Relaxed surfaces of TaMnSi4 (P4/mmm)

Miller indices refer to the conventional cell with roughly a = 3.1 Å, c = 7.8 Å. A slab's termination, or an adsorbate's site, needn't be the most stable one. Unless it was free, the lattice is the bulk crystal's, which may come from another functional.

A (110) slab (8 Mn, 32 Si and 8 Ta atoms), relaxed in RPBE:
48
Lattice="7.8252 0 0 0 9.1174 0 0 0 21.7365" pbc="T T F"
Si 1.46 0.126 7.345
Si 6.365 0.126 7.345
Si 1.46 4.685 7.345
Si 6.365 4.685 7.345
Ta 0 2.406 7.417
Ta 0 6.965 7.417
Si 2.733 2.405 7.569
Si 5.092 2.405 7.569
Si 2.733 6.964 7.569
Si 5.092 6.964 7.569
Mn 3.913 0.127 7.803
Mn 3.913 4.685 7.803
Ta 0 0.126 9.669
Si 1.363 2.405 9.697
Si 6.462 2.405 9.697
Ta 0 4.685 9.669
Si 1.363 6.964 9.697
Si 6.462 6.964 9.697
Si 2.661 0.125 9.779
Si 5.165 0.125 9.779
Mn 3.913 2.408 9.831
Si 2.661 4.683 9.779
Si 5.165 4.683 9.779
Mn 3.913 6.966 9.831
Mn 3.913 0.118 11.905
Mn 3.913 4.677 11.905
Si 1.363 0.121 12.04
Si 6.462 0.121 12.04
Si 2.661 2.401 11.957
Si 5.165 2.401 11.957
Si 1.363 4.68 12.04
Si 6.462 4.68 12.04
Si 2.661 6.96 11.957
Si 5.165 6.96 11.957
Ta 0 2.4 12.068
Ta 0 6.959 12.068
Mn 3.913 2.399 13.934
Mn 3.913 6.958 13.934
Si 2.733 0.121 14.168
Si 5.092 0.121 14.168
Si 2.733 4.68 14.168
Si 5.092 4.68 14.168
Ta 0 0.119 14.32
Ta 0 4.678 14.32
Si 1.46 2.4 14.391
Si 6.365 2.4 14.391
Si 1.46 6.959 14.391
Si 6.365 6.959 14.391

A (110) slab with H added as an adsorbate (1 H, 8 Mn, 32 Si and 8 Ta atoms, net moment 2.1 μB), relaxed in RPBE with the first 24 atoms held:
49
Lattice="7.8252 0 0 0 9.1174 0 0 0 21.7365" pbc="T T F"
Si 1.46 0.126 6.095
Si 6.365 0.126 6.095
Si 1.46 4.685 6.095
Si 6.365 4.685 6.095
Ta 0 2.406 6.167
Ta 0 6.965 6.167
Si 2.733 2.405 6.319
Si 5.092 2.405 6.319
Si 2.733 6.964 6.319
Si 5.092 6.964 6.319
Mn 3.913 0.127 6.553
Mn 3.913 4.685 6.553
Ta 0 0.126 8.419
Si 1.363 2.405 8.447
Si 6.462 2.405 8.447
Ta 0 4.685 8.419
Si 1.363 6.964 8.447
Si 6.462 6.964 8.447
Si 2.661 0.125 8.529
Si 5.165 0.125 8.529
Si 2.661 4.683 8.529
Si 5.165 4.683 8.529
Mn 3.913 2.408 8.581
Mn 3.913 6.966 8.581
Mn 3.915 0.128 10.652
Si 2.672 2.4 10.688
Si 5.163 2.413 10.723
Mn 3.916 4.675 10.657
Si 2.665 6.964 10.704
Si 5.165 6.965 10.702
Si 1.357 0.129 10.776
Si 6.467 0.132 10.783
Ta 0.002 2.404 10.846
Si 1.37 4.681 10.793
Si 6.462 4.682 10.786
Ta 0.002 6.958 10.825
Mn 3.918 6.973 12.649
Mn 3.889 2.403 12.702
Si 2.756 0.087 12.875
Si 5.102 0.095 12.901
Si 5.095 4.741 12.905
Si 2.736 4.774 12.92
Ta 7.823 0.146 13.07
Si 1.47 2.486 13.134
Ta 0.002 4.74 13.064
Si 6.306 2.45 13.154
Si 1.46 6.995 13.165
Si 6.357 6.997 13.155
H 0.753 1.485 14.295

A (110) slab with H added as an adsorbate (1 H, 8 Mn, 32 Si and 8 Ta atoms), relaxed in RPBE with the first 24 atoms held:
49
Lattice="7.8252 0 0 0 9.1174 0 0 0 21.7365" pbc="T T F"
Si 1.46 0.126 6.095
Si 6.365 0.126 6.095
Si 1.46 4.685 6.095
Si 6.365 4.685 6.095
Ta 0 2.406 6.167
Ta 0 6.965 6.167
Si 2.733 2.405 6.319
Si 5.092 2.405 6.319
Si 2.733 6.964 6.319
Si 5.092 6.964 6.319
Mn 3.913 0.127 6.553
Mn 3.913 4.685 6.553
Ta 0 0.126 8.419
Si 1.363 2.405 8.447
Si 6.462 2.405 8.447
Ta 0 4.685 8.419
Si 1.363 6.964 8.447
Si 6.462 6.964 8.447
Si 2.661 0.125 8.529
Si 5.165 0.125 8.529
Si 2.661 4.683 8.529
Si 5.165 4.683 8.529
Mn 3.913 2.408 8.581
Mn 3.913 6.966 8.581
Mn 3.912 0.117 10.665
Si 2.661 2.403 10.706
Si 5.164 2.403 10.706
Mn 3.912 4.676 10.657
Si 2.661 6.957 10.705
Si 5.164 6.958 10.705
Si 1.375 0.121 10.806
Si 6.451 0.121 10.808
Ta 0 2.403 10.808
Si 1.363 4.68 10.784
Si 6.462 4.679 10.784
Ta 0 6.956 10.808
Mn 3.912 2.401 12.685
Mn 3.912 6.953 12.682
Si 2.732 0.119 12.928
Si 5.091 0.119 12.929
Si 2.734 4.678 12.925
Si 5.09 4.678 12.925
Si 1.457 2.415 13.118
Si 6.368 2.416 13.117
Ta -0.001 4.679 13.064
Si 1.461 6.942 13.117
Si 6.362 6.941 13.115
Ta 7.823 0.117 13.192
H 7.796 0.123 15.004
